Relaxed structures from a DFT study of the coincidence interface of Si-terminated CoSi2(111) with Al-terminated α-Al2O3(0001)

They can include metastable forms and reference structures, such as a clean host or a free molecule. Learned potentials proposed many of the starting structures, and made any amorphous part.

A slab (Al32Co22O48Si44), relaxed in r2SCAN with the first 146 atoms held:
146
Lattice="9.3964 3.255 0 -7.5171 6.51 0 0 0 30.4403" pbc="T T F"
Si -0.023 0.672 6.661
Si 3.727 7.205 6.68
Si -0.007 7.16 6.648
Si -1.913 3.908 6.66
Si 1.831 3.919 6.679
Si 5.595 3.917 6.663
Si -3.802 7.181 6.655
Co 3.708 2.835 7.337
Co 7.491 2.833 7.293
Co -1.907 6.074 7.285
Co 5.592 6.089 7.328
Co -0.042 2.838 7.36
Co -5.67 6.118 7.357
Co 1.873 6.095 7.357
Si -1.918 1.746 8.098
Si -3.791 5.015 8.09
Si -0.021 5.016 8.125
Si 3.726 5.001 8.142
Si -1.908 8.241 8.053
Si 1.855 8.268 8.125
Si 1.828 1.762 8.167
Si 3.676 2.807 9.603
Si 7.513 2.799 9.557
Si -0.028 2.86 9.637
Si -1.898 6.048 9.566
Si -5.68 6.124 9.64
Si 1.863 6.117 9.639
Si 5.607 6.12 9.587
Co -1.922 8.18 10.344
Co -1.915 1.749 10.434
Co -3.791 5.006 10.416
Co -0.003 5.037 10.434
Co 1.834 8.303 10.446
Co 1.825 1.783 10.527
Co 3.752 5.005 10.5
Si 5.627 3.808 10.795
Si -1.881 3.942 11.16
Si -3.804 7.211 11.215
Si -0.032 7.209 11.215
Si 3.69 7.217 11.193
Si -0.027 0.693 11.293
Si 1.82 3.945 11.285
Si -3.82 5.137 12.623
Si -1.938 8.345 12.623
Si -1.794 1.799 12.718
Si -0.064 5.066 12.698
Si 1.85 8.343 12.72
Si 1.814 1.793 12.842
Si 3.536 5.113 12.756
Co 5.529 4.131 12.908
Co -1.938 3.919 13.457
Co 3.715 7.249 13.506
Co -3.742 7.278 13.61
Co -0.071 7.314 13.645
Co 1.737 4.04 13.732
Co -0.063 0.671 13.773
Si 3.764 2.988 14.146
Si 7.241 3.065 14.149
Si -1.892 6.072 14.064
Si 1.825 6.209 14.108
Si -0.082 2.883 14.201
Si 5.558 6.051 14.277
Si -5.658 6.151 14.274
Co -3.742 5 14.868
Si 5.47 3.875 15.49
Si -0.071 7.493 15.773
Al -3.184 7.596 15.983
Al 0.847 4.612 16.402
Al -7.326 6.52 16.415
Al 5.608 6.5 16.732
O -1.499 7.318 16.741
O 0.833 6.432 16.788
O 0.496 8.821 16.775
O 5.143 3.608 17.146
O 3.059 1.093 17.173
O 0.365 1.601 17.217
O 2.149 3.741 17.217
O -0.731 4.306 17.209
O -3.396 4.968 17.159
O 6.893 5.394 17.326
O 3.975 6.073 17.309
O 3.156 8.624 17.282
Al -0.892 2.654 17.972
Al 3.641 4.408 17.977
Al -4.69 6.012 18.013
Al 1.893 2.168 18.242
Al -0.009 7.628 18.153
Al -1.887 5.266 18.397
Al 2.985 7.153 18.449
Al 6.461 4.013 18.524
O 3.516 2.915 19.243
O -0.34 6.143 19.224
O -3.182 6.485 19.234
O -1.135 8.696 19.186
O -1.247 1.194 19.303
O 0.478 3.212 19.303
O 2.563 5.422 19.281
O -5.806 6.998 19.321
O 1.437 8.074 19.259
O -2.114 3.723 19.375
O -4.925 4.531 19.368
O 5.173 4.936 19.414
Al 4.705 1.662 20.037
Al 0.028 0.044 20.108
Al 0.94 4.888 20.084
Al -3.747 3.317 20.228
Al -0.922 2.75 20.571
Al 3.768 4.378 20.578
Al -4.682 6.027 20.587
Al 0.031 7.625 20.662
O 3.289 1.153 21.414
O 4.994 3.191 21.449
O 2.128 3.932 21.43
O -0.498 4.409 21.447
O 1.209 6.422 21.443
O -1.625 7.208 21.41
O 0.455 9.267 21.44
O 0.273 1.545 21.451
O -2.551 2.308 21.513
O -3.483 4.828 21.504
O -6.338 5.549 21.453
O 4.19 6.033 21.513
Al 1.893 2.214 22.438
Al 6.59 3.84 22.48
Al -1.869 5.468 22.469
Al 2.836 7.09 22.485
Al 0.019 0.035 22.735
Al 4.716 1.681 22.694
Al 0.945 4.925 22.724
Al -3.747 3.297 22.823
O 1.571 0.656 23.51
O 6.256 2.279 23.529
Al -0.93 2.741 23.519
O 3.404 2.698 23.503
O 0.71 3.275 23.508
O 8.111 4.307 23.542
Al 3.763 4.382 23.539
O 2.48 5.535 23.538
O -0.355 5.961 23.531
O -3.032 6.556 23.519
O 1.649 8.158 23.544
O -2.193 3.918 23.568
O 5.409 4.899 23.574
Al -4.667 6.016 23.562
Al 0.011 7.638 23.631
O 4.343 7.591 23.583

A slab (Al32Co22O48Si44), relaxed in r2SCAN with the first 146 atoms held:
146
Lattice="9.3964 3.255 0 -7.5171 6.51 0 0 0 30.4403" pbc="T T F"
Si -0.155 0.769 6.665
Si 3.608 7.285 6.677
Si -2.027 4.017 6.679
Si 1.725 4.024 6.671
Si 5.469 4.019 6.681
Si -3.918 7.28 6.686
Si -0.152 7.274 6.653
Co -0.151 2.935 7.336
Co 7.357 2.934 7.313
Co -2.028 6.192 7.327
Co 1.733 6.203 7.316
Co 3.592 2.927 7.359
Co -5.798 6.204 7.356
Co 5.483 6.186 7.353
Si -2.032 1.844 8.131
Si -3.911 5.107 8.091
Si -0.144 5.112 8.126
Si 3.599 5.104 8.133
Si -2.033 8.36 8.128
Si 1.719 8.369 8.136
Si 1.716 1.854 8.175
Si -0.154 2.942 9.622
Si 3.586 2.926 9.645
Si 7.361 2.932 9.6
Si -5.806 6.207 9.638
Si -2.012 6.192 9.611
Si 1.728 6.215 9.602
Si 5.481 6.169 9.632
Co -2.019 1.823 10.439
Co -3.904 5.113 10.385
Co -0.122 5.121 10.429
Co 3.575 5.094 10.438
Co -2.025 8.357 10.436
Co 1.697 1.857 10.516
Co 1.709 8.384 10.45
Si -2.007 4.01 11.151
Si 5.474 4.021 11.184
Si -3.916 7.29 11.191
Si -0.145 7.285 11.229
Si 3.591 7.273 11.18
Si -0.167 0.763 11.298
Si 1.718 4.014 11.283
Si -3.909 5.083 12.61
Si -2.027 1.83 12.72
Si -0.134 5.109 12.687
Si 3.569 5.118 12.702
Si -2.044 8.38 12.695
Si 1.742 8.377 12.719
Si 1.68 1.815 12.808
Co -2.006 3.997 13.419
Co 5.425 4.088 13.519
Co -3.894 7.252 13.515
Co 3.619 7.294 13.475
Co 1.659 4.043 13.73
Co -0.13 7.291 13.663
Co -0.177 0.708 13.784
Si -1.984 6.116 14.044
Si 3.538 2.918 14.148
Si 1.783 6.208 14.09
Si 5.506 6.225 14.131
Si -0.199 2.919 14.175
Si 7.278 2.983 14.174
Si -5.768 6.161 14.263
Co -3.802 5.141 14.953
Si 5.345 3.217 15.603
Si -0.15 7.416 15.816
Al -3.199 7.451 16.019
Al 0.851 4.602 16.368
Al -7.411 6.516 16.428
Al 5.577 6.503 16.701
O 0.877 6.414 16.774
O 0.405 8.786 16.804
O -1.503 7.068 16.925
O -3.461 4.984 17.11
O 3.007 1.072 17.169
O 0.316 1.601 17.205
O 5.106 3.63 17.191
O 2.135 3.728 17.201
O -0.74 4.309 17.155
O 6.857 5.394 17.265
O 3.95 6.069 17.27
O 3.088 8.625 17.273
Al -0.94 2.681 17.943
Al 3.602 4.421 17.982
Al -4.755 6.007 18.017
Al 1.855 2.166 18.229
Al -0.033 7.618 18.191
Al -1.879 5.344 18.302
Al 2.944 7.148 18.422
Al 6.437 4.032 18.522
O 3.487 2.93 19.245
O -0.333 6.139 19.246
O -3.219 6.497 19.221
O -1.163 8.706 19.194
O -1.284 1.214 19.284
O 0.454 3.224 19.281
O -2.131 3.758 19.309
O -4.961 4.541 19.337
O 2.539 5.436 19.26
O -5.846 7.006 19.315
O 1.413 8.085 19.267
O 5.152 4.962 19.401
Al 4.675 1.671 20.023
Al -0.005 0.057 20.105
Al 0.918 4.894 20.076
Al -3.757 3.35 20.194
Al -0.945 2.775 20.54
Al 3.755 4.396 20.576
Al -4.705 6.044 20.577
Al 0.013 7.632 20.677
O 3.265 1.171 21.404
O 0.245 1.565 21.436
O 7.951 2.775 21.432
O 4.977 3.209 21.444
O 2.107 3.952 21.416
O -0.52 4.42 21.437
O -6.359 5.566 21.449
O -1.648 7.217 21.407
O -2.569 2.334 21.484
O -3.505 4.842 21.475
O 4.167 6.052 21.5
O 1.197 6.439 21.452
Al 1.871 2.233 22.426
Al 6.57 3.856 22.468
Al -1.891 5.485 22.454
Al 2.815 7.106 22.476
Al -0.004 0.052 22.73
Al 4.696 1.697 22.684
Al 0.929 4.943 22.719
Al -3.772 3.317 22.795
O 1.547 0.677 23.501
O 6.236 2.293 23.522
O 3.385 2.715 23.492
Al -0.952 2.764 23.472
O 0.691 3.293 23.494
O -2.218 3.938 23.543
O 8.087 4.329 23.524
Al 3.748 4.398 23.537
O 2.464 5.549 23.536
O -0.376 5.976 23.525
O -3.057 6.57 23.507
O 1.627 8.177 23.542
O 5.393 4.919 23.555
Al -4.693 6.035 23.557
O 4.323 7.609 23.568
Al -0.009 7.653 23.64

A slab (Al32Co21O48Si42), relaxed in r2SCAN with the first 143 atoms held:
143
Lattice="9.3964 3.255 0 -7.5171 6.51 0 0 0 30.4403" pbc="T T F"
Si 3.782 6.309 7.261
Si 1.885 9.577 7.297
Si -1.86 3.05 7.274
Si 5.655 3.048 7.272
Si 1.882 3.057 7.264
Si -3.745 6.323 7.259
Si 0.017 6.341 7.262
Co 3.762 1.984 7.922
Co -5.63 5.235 7.928
Co -1.853 5.233 7.893
Co 1.893 5.237 7.902
Co 5.665 5.211 7.948
Co 0.003 1.969 7.965
Co 0.017 8.496 7.983
Si -3.738 4.148 8.635
Si 1.897 0.889 8.692
Si 7.529 4.138 8.745
Si 0.023 4.154 8.684
Si 3.762 4.151 8.701
Si -1.876 7.4 8.689
Si 1.894 7.394 8.7
Si 0.014 1.952 10.228
Si 3.746 2.004 10.196
Si -5.609 5.227 10.197
Si -1.84 5.229 10.175
Si 1.902 5.25 10.189
Si 5.65 5.206 10.209
Si -0.023 8.472 10.258
Co -3.715 4.121 10.928
Co 1.896 0.885 11.043
Co 0.057 4.135 11.004
Co 3.764 4.193 11.027
Co -1.919 7.381 10.994
Co 1.892 7.412 11.031
Co 7.512 4.128 11.149
Si -1.818 3.083 11.63
Si -3.77 6.257 11.726
Si -0.006 6.311 11.722
Si 3.777 6.394 11.725
Si 1.905 9.551 11.716
Si 5.544 2.999 11.784
Si 1.919 3.062 11.78
Si -3.539 3.934 13.16
Si 1.807 0.881 13.335
Si 0.152 4.113 13.325
Si 3.771 4.44 13.279
Si -2.018 7.274 13.266
Si 7.11 3.968 13.396
Si 1.817 7.57 13.361
Co -1.64 2.778 13.929
Co 9.154 3.351 14.023
Co -3.966 5.922 14.043
Co -0.057 6.329 13.981
Co 2.15 3.089 14.116
Co 3.856 6.709 14.08
Co 5.244 2.948 14.172
Si -1.841 5.056 14.566
Si 1.922 5.389 14.604
Si 3.663 1.501 14.736
Si -0.181 8.458 14.687
Si 5.605 5.279 14.751
Si 0.279 2.093 15.087
Si -5.998 5.514 15.091
O -6.022 5.75 16.825
Al 4.922 1.843 16.9
O 0.275 1.932 16.869
Al -3.672 3.341 16.918
Al 1.187 5.076 16.944
O -0.471 4.568 17.397
O -3.239 5.015 17.393
O 3.3 1.326 17.485
O -2.391 2.278 17.497
O 7.969 2.873 17.476
O 5.253 3.458 17.495
O 2.396 3.896 17.515
O 1.519 6.707 17.543
O -1.408 7.158 17.453
Al 0.203 0.27 17.6
O 4.135 6.172 17.568
Al -0.843 2.957 18.127
Al -4.478 6.131 18.105
Al 3.971 4.489 18.235
Al 0.164 7.728 18.204
Al 6.744 3.939 18.501
Al -1.701 5.582 18.452
Al 2.193 2.418 18.576
Al 2.948 7.018 18.73
O 1.475 0.609 19.01
O -0.987 1.315 19.386
O 0.688 3.299 19.45
O -1.885 3.847 19.504
O -4.881 4.679 19.468
O -0.115 6.228 19.542
O -3.159 6.585 19.516
O 1.687 8.25 19.494
O 3.661 2.959 19.587
O 5.368 4.956 19.568
O 2.764 5.424 19.633
O -0.963 8.704 19.559
Al 4.883 1.73 20.34
Al -3.525 3.332 20.321
Al 1.075 4.987 20.346
Al 0.164 0.108 20.389
Al -0.727 2.816 20.73
Al 3.949 4.441 20.817
Al -4.409 5.972 20.827
Al 0.154 7.698 20.772
O 0.471 1.605 21.616
O -2.354 2.345 21.64
O -3.261 4.814 21.647
O -6.115 5.682 21.611
O -4.112 7.677 21.638
O 8.157 2.832 21.661
O 5.152 3.24 21.713
O 2.316 3.976 21.718
O -0.29 4.444 21.655
O 4.388 6.107 21.686
O 1.383 6.536 21.704
O -1.467 7.234 21.687
Al 2.086 2.261 22.67
Al 6.781 3.891 22.67
Al -1.666 5.513 22.682
Al 3.023 7.138 22.684
Al 0.207 0.102 22.965
Al 4.918 1.72 22.972
Al -3.563 3.347 22.952
Al 1.153 4.959 22.974
O -1.1 1.125 23.733
O 6.474 2.324 23.74
Al -0.748 2.807 23.746
O 0.894 3.315 23.75
O -2.02 3.964 23.737
O -4.859 4.405 23.733
Al 3.965 4.412 23.74
O 5.605 4.961 23.742
O -2.865 6.579 23.742
Al 0.231 7.667 23.694
O 1.869 8.223 23.733
O 1.731 0.722 23.757
O 3.599 2.723 23.764
O 2.696 5.587 23.759
O -0.162 5.986 23.754
Al -4.508 6.085 23.817

A slab (Al32Co21O48Si42), relaxed in r2SCAN with the first 143 atoms held:
143
Lattice="9.3964 3.255 0 -7.5171 6.51 0 0 0 30.4403" pbc="T T F"
Si 3.439 5.969 7.28
Si 1.567 9.218 7.297
Si -2.178 2.695 7.269
Si 1.57 2.712 7.309
Si 5.326 2.697 7.273
Si -4.069 5.962 7.309
Si -0.297 5.959 7.268
Co -2.174 4.874 7.923
Co 5.322 4.871 7.907
Co -0.307 8.122 7.93
Co -0.308 1.614 7.975
Co 3.442 1.624 7.983
Co 1.57 4.885 7.952
Co 3.448 8.136 7.975
Si -4.052 3.785 8.676
Si -0.302 3.789 8.72
Si 3.446 3.801 8.718
Si 7.197 3.779 8.703
Si -5.948 7.045 8.725
Si -2.184 7.042 8.697
Si 1.565 7.051 8.729
Si -0.323 1.588 10.244
Si -2.151 4.858 10.205
Si 1.577 4.917 10.234
Si 5.322 4.861 10.176
Si -0.337 8.122 10.216
Si 3.488 8.127 10.239
Si 3.428 1.65 10.251
Co -3.999 3.75 10.981
Co -0.267 3.771 11.044
Co 7.149 3.763 11.018
Co -2.222 7.026 11.009
Co 3.446 3.848 11.055
Co -5.951 7.034 11.092
Co 1.574 7.109 11.072
Si -4.062 5.921 11.722
Si -0.32 5.965 11.709
Si 3.466 6.055 11.744
Si -2.091 2.65 11.761
Si 1.597 2.705 11.763
Si 5.257 2.657 11.774
Si 1.524 9.268 11.83
Si -3.809 3.583 13.205
Si 6.955 3.705 13.261
Si 3.533 4.114 13.303
Si -2.332 6.937 13.312
Si 1.526 0.535 13.4
Si -0.137 3.734 13.364
Si 1.568 7.257 13.402
Co -0.326 5.988 13.944
Co -4.244 5.61 14.026
Co 1.927 2.723 14.08
Co 3.596 6.377 14.086
Co -1.929 2.464 14.161
Co 4.993 2.592 14.183
Co 1.377 9.522 14.185
Si -2.124 4.746 14.589
Si 1.664 5.047 14.557
Si -0.457 8.157 14.617
Si 5.34 4.883 14.768
Si 3.361 1.166 14.978
Si 0.082 1.805 15.136
Si 3.186 8.451 15.163
Al 5.249 1.884 16.606
Al -3.573 3.279 16.73
O -3.954 7.556 16.719
O 0.233 1.801 16.904
Al 1.208 5.02 16.909
O -6.025 5.591 16.954
O 7.921 2.844 17.448
O -0.426 4.51 17.43
O -3.174 4.94 17.359
O -1.311 7.119 17.415
O -2.392 2.224 17.504
O 5.259 3.386 17.508
O 2.414 3.82 17.528
O 4.231 6.137 17.47
O 1.57 6.661 17.504
Al 0.19 0.148 17.758
Al -4.401 6.147 17.909
Al -0.851 2.882 18.076
Al 4.009 4.481 18.167
Al 0.229 7.696 18.163
Al -1.678 5.55 18.349
Al 6.751 3.896 18.465
Al 3.074 7.086 18.55
Al 2.111 2.567 18.779
O 1.761 0.76 18.904
O -0.851 1.306 19.332
O 1.909 8.471 19.255
O -4.786 4.655 19.434
O -3.136 6.651 19.357
O 0.724 3.401 19.548
O -1.841 3.842 19.486
O 5.409 4.953 19.543
O -0.018 6.321 19.539
O 3.69 2.963 19.565
O 2.837 5.476 19.565
O -0.926 8.726 19.567
Al -3.51 3.375 20.226
Al 4.901 1.734 20.271
Al 1.159 5.116 20.34
Al 0.197 0.146 20.418
Al -0.691 2.917 20.726
Al -4.38 6.006 20.705
Al 4.008 4.494 20.759
Al 0.096 7.727 20.804
O 0.508 1.652 21.598
O -2.298 2.382 21.618
O 8.205 2.856 21.612
O -3.227 4.878 21.596
O -6.08 5.728 21.561
O 1.434 6.606 21.645
O -1.482 7.259 21.649
O -4.078 7.696 21.577
O 5.182 3.292 21.7
O 2.377 4.038 21.702
O -0.259 4.533 21.663
O 4.422 6.132 21.657
Al 2.118 2.303 22.647
Al 6.806 3.945 22.64
Al 3.054 7.177 22.64
Al -1.645 5.559 22.656
Al 4.945 1.763 22.929
Al -3.533 3.39 22.893
Al 0.242 0.148 22.959
Al 1.176 5.004 22.963
Al 3.992 4.456 23.607
O 1.77 0.763 23.719
O -1.07 1.159 23.71
O 6.511 2.363 23.702
Al -0.731 2.849 23.714
O 3.624 2.761 23.717
O 0.914 3.355 23.72
O -1.998 4.012 23.706
O -4.832 4.448 23.671
O 5.636 5.007 23.701
O 2.721 5.638 23.722
Al -4.466 6.125 23.707
O -0.123 6.052 23.741
O -2.826 6.629 23.713
O 1.905 8.271 23.716
Al 0.271 7.725 23.786

A slab (Al32Co22O48Si44), relaxed in r2SCAN with the first 146 atoms held:
146
Lattice="9.3964 3.255 0 -7.5171 6.51 0 0 0 30.4403" pbc="T T F"
Si 2.09 1.042 6.771
Si -3.586 4.314 6.796
Si 0.192 4.313 6.771
Si 3.952 4.326 6.773
Si 7.705 4.324 6.781
Si -1.688 7.579 6.794
Si 2.061 7.555 6.803
Co 2.082 3.222 7.401
Co -7.319 6.479 7.434
Co -1.699 3.243 7.452
Co 5.825 3.246 7.451
Co -3.548 6.483 7.474
Co 0.175 6.471 7.473
Co 3.937 6.482 7.48
Si 0.193 2.146 8.199
Si 0.189 8.66 8.218
Si 3.954 2.146 8.255
Si -5.439 5.402 8.256
Si -1.692 5.396 8.303
Si 2.063 5.384 8.254
Si 5.823 5.409 8.272
Si -1.706 3.238 9.728
Si 2.078 3.211 9.678
Si 5.81 3.244 9.729
Si -7.324 6.479 9.708
Si 0.175 6.477 9.743
Si -3.55 6.484 9.757
Si 3.937 6.476 9.76
Co 0.196 2.153 10.487
Co 0.172 8.659 10.52
Co 3.943 2.154 10.578
Co 2.04 5.348 10.577
Co -5.431 5.409 10.567
Co 5.828 5.416 10.603
Co -1.689 5.388 10.673
Si 2.079 7.556 11.245
Si 2.066 1.063 11.322
Si 0.161 4.3 11.313
Si 3.953 4.321 11.333
Si 7.708 4.33 11.314
Si -3.57 4.321 11.411
Si -1.71 7.556 11.366
Si 0.161 2.186 12.653
Si 0.157 8.677 12.705
Si 3.943 2.111 12.827
Si 1.978 5.337 12.831
Si -5.455 5.421 12.825
Si 5.881 5.423 12.872
Si -1.693 5.354 12.999
Co 2.016 7.478 13.508
Co 7.83 4.386 13.711
Co 1.976 1.089 13.751
Co 3.973 4.317 13.792
Co -1.744 7.605 13.751
Co -3.624 4.311 13.862
Co 0.157 4.165 14.085
Si 3.878 6.527 14.109
Si 2.135 3.225 14.156
Si 5.91 3.276 14.238
Si 2.096 9.56 14.224
Si 0.164 6.44 14.327
Si -3.613 6.517 14.344
Si -1.861 3.171 14.656
Co 0.229 8.626 14.907
Si 0.281 2.051 15.115
Si 3.836 4.436 15.884
Al -3.817 3.745 16.253
O -2.271 2.822 16.451
Al 0.834 5.234 16.49
Al -3.015 7.957 16.535
Al 1.668 9.6 16.715
O 0.102 1.721 16.879
O 4.598 3.276 16.933
O 2.394 4.299 16.88
O 4.35 5.755 16.933
O -0.596 4.66 17.381
O -3.499 5.086 17.355
O 1.26 6.717 17.432
O -1.72 7.12 17.431
O 2.917 1.202 17.454
O 7.584 2.829 17.503
O 3.013 8.683 17.453
Al -0.984 2.989 17.762
Al -4.81 6.016 18.123
Al -0.15 7.61 18.132
Al 3.795 4.43 18.241
Al -1.968 5.536 18.365
Al 2.625 7.235 18.579
Al 1.981 2.078 18.748
Al 6.725 3.681 18.869
O -2.098 3.639 19.244
O 0.587 3.188 19.26
O 5.314 4.804 19.293
O -1.173 1.201 19.449
O 3.478 2.927 19.437
O -5.061 4.451 19.41
O 2.658 5.392 19.372
O -0.329 6.167 19.48
O -3.327 6.487 19.496
O -5.899 6.982 19.536
O 1.378 8.165 19.562
O -1.218 8.595 19.559
Al -3.76 3.28 20.156
Al 0.906 4.904 20.161
Al -2.842 8.095 20.322
Al 9.388 3.26 20.363
Al -0.947 2.715 20.546
Al -4.704 5.944 20.715
Al -0.014 7.569 20.744
Al 3.718 4.33 20.797
O -2.558 2.257 21.533
O 2.092 3.892 21.541
O -0.507 4.319 21.476
O -3.494 4.74 21.521
O 4.219 5.963 21.527
O 3.223 1.122 21.619
O 0.227 1.552 21.621
O 4.94 3.147 21.614
O -6.348 5.523 21.642
O 1.223 6.381 21.585
O -1.673 7.139 21.641
O 0.397 9.226 21.664
Al 1.862 2.165 22.626
Al 6.568 3.772 22.639
Al -1.903 5.415 22.569
Al 2.807 7.042 22.596
Al 0.948 4.873 22.822
Al 5.641 6.497 22.805
Al -2.844 8.12 22.928
Al 1.847 9.739 22.963
Al -0.937 2.693 23.412
O 0.694 3.247 23.616
O -2.209 3.861 23.573
O 2.495 5.477 23.642
O -0.374 5.883 23.616
O 4.332 7.51 23.632
O 1.519 0.608 23.708
O 6.21 2.223 23.721
O 3.377 2.658 23.706
O 8.065 4.281 23.683
O 5.397 4.87 23.653
Al -4.736 5.943 23.707
O -3.097 6.461 23.674
Al -0.029 7.57 23.694
O 1.621 8.084 23.709
Al 3.769 4.332 23.772

A slab (Al32Co21O48Si42), relaxed in r2SCAN with the first 143 atoms held:
143
Lattice="9.3964 3.255 0 -7.5171 6.51 0 0 0 30.4403" pbc="T T F"
Si 0.008 0.009 7.244
Si 3.77 6.521 7.224
Si -1.876 3.251 7.229
Si 1.884 3.266 7.224
Si 5.647 3.26 7.224
Si -3.759 6.53 7.229
Si 0.022 6.522 7.229
Co 0.002 2.175 7.898
Co 3.758 2.192 7.887
Co -5.629 5.441 7.898
Co -1.871 5.434 7.864
Co 1.903 5.436 7.887
Co 5.64 5.42 7.887
Co 0.015 8.685 7.898
Si -3.75 4.343 8.635
Si 0.013 4.352 8.635
Si -1.876 7.607 8.635
Si 1.884 1.098 8.669
Si 3.767 4.349 8.713
Si 7.524 4.344 8.669
Si 1.893 7.605 8.669
Si -1.871 5.434 10.145
Si 0.006 2.192 10.179
Si 3.745 2.208 10.172
Si -5.617 5.43 10.179
Si 1.924 5.438 10.172
Si 5.632 5.401 10.172
Si -0.001 8.681 10.179
Co -3.725 4.309 10.932
Co 0.031 4.391 10.932
Co -1.918 7.602 10.932
Co 1.88 1.112 10.993
Co 7.514 4.334 10.993
Co 1.907 7.602 10.993
Co 3.767 4.349 11.067
Si -1.811 3.253 11.684
Si -3.79 6.473 11.684
Si -0.012 6.576 11.684
Si 0.008 0.009 11.771
Si 5.648 3.236 11.776
Si 1.863 3.277 11.776
Si 3.79 6.534 11.776
Si -3.558 4.22 13.178
Si 0.024 4.58 13.178
Si -2.078 7.502 13.178
Si 1.803 1.128 13.298
Si 7.538 4.258 13.298
Si 1.96 7.66 13.298
Si 3.767 4.349 13.359
Co -1.575 3.22 14.012
Co -3.936 6.285 14.012
Co -0.101 6.797 14.012
Co 0.008 0.009 14.087
Co 5.67 3.069 14.13
Co 1.707 3.341 14.13
Co 3.924 6.637 14.13
Si 3.646 2.07 14.576
Si -1.871 5.434 14.609
Si 5.801 5.384 14.576
Si 1.854 5.593 14.576
Si 0.09 1.936 15.177
Si -5.88 5.485 15.177
Si 0.178 8.881 15.177
Al 4.702 1.703 16.79
Al 1.008 4.862 16.79
Al 5.591 6.481 16.79
O 0.152 1.715 16.973
O -6.103 5.542 16.973
O 0.339 9.046 16.973
O -0.633 4.409 17.366
O -3.378 4.874 17.366
O -1.602 7.019 17.366
O 3.13 1.188 17.459
O 5.081 3.306 17.465
O 2.206 3.733 17.465
O 6.823 5.378 17.459
O 4.014 6.009 17.465
O 1.348 6.481 17.459
Al 0.008 0.009 17.726
Al -0.997 2.775 18.066
Al 3.767 4.349 18.14
Al -4.611 6.007 18.066
Al -0.005 7.52 18.066
Al -1.871 5.434 18.348
Al 2.005 2.251 18.516
Al 6.465 3.872 18.516
Al 2.831 6.924 18.516
O 1.428 0.507 19.134
O -1.133 0.99 19.134
O 1.609 8.295 19.134
O 0.491 3.175 19.433
O -5.008 4.518 19.433
O -1.095 8.609 19.433
O 3.482 2.857 19.533
O -2.044 3.683 19.467
O 5.201 4.848 19.533
O 2.618 5.341 19.533
O -0.268 6.159 19.467
O -3.3 6.46 19.467
Al -3.725 3.259 20.239
Al 0.94 4.916 20.239
Al -2.828 8.127 20.239
Al 0.008 0.009 20.332
Al -0.891 2.823 20.725
Al 3.767 4.349 20.731
Al -4.622 5.891 20.725
Al -0.099 7.588 20.725
O 0.244 1.515 21.548
O -6.322 5.562 21.548
O 0.466 9.225 21.548
O -2.51 2.246 21.581
O 4.977 3.149 21.637
O 2.123 3.901 21.637
O -0.474 4.412 21.597
O -3.455 4.735 21.597
O 4.201 5.997 21.637
O 1.209 6.474 21.581
O -1.684 7.155 21.597
O -4.312 7.581 21.581
Al 1.891 2.178 22.594
Al 6.585 3.81 22.594
Al -1.871 5.434 22.62
Al 2.825 7.059 22.594
Al 0.008 0.009 22.896
Al 4.714 1.644 22.886
Al -3.76 3.267 22.886
Al 0.951 4.881 22.886
Al 3.767 4.349 23.626
O 1.534 0.638 23.673
O 6.278 2.24 23.662
Al -0.952 2.701 23.701
O 3.4 2.657 23.675
O 0.685 3.229 23.662
O -2.209 3.876 23.677
O 8.098 4.271 23.673
O 5.416 4.877 23.675
O 2.485 5.513 23.675
O -0.353 5.92 23.677
Al -4.697 6.005 23.701
O -3.051 6.506 23.677
Al 0.036 7.596 23.701
O 4.338 7.578 23.662
O 1.669 8.139 23.673
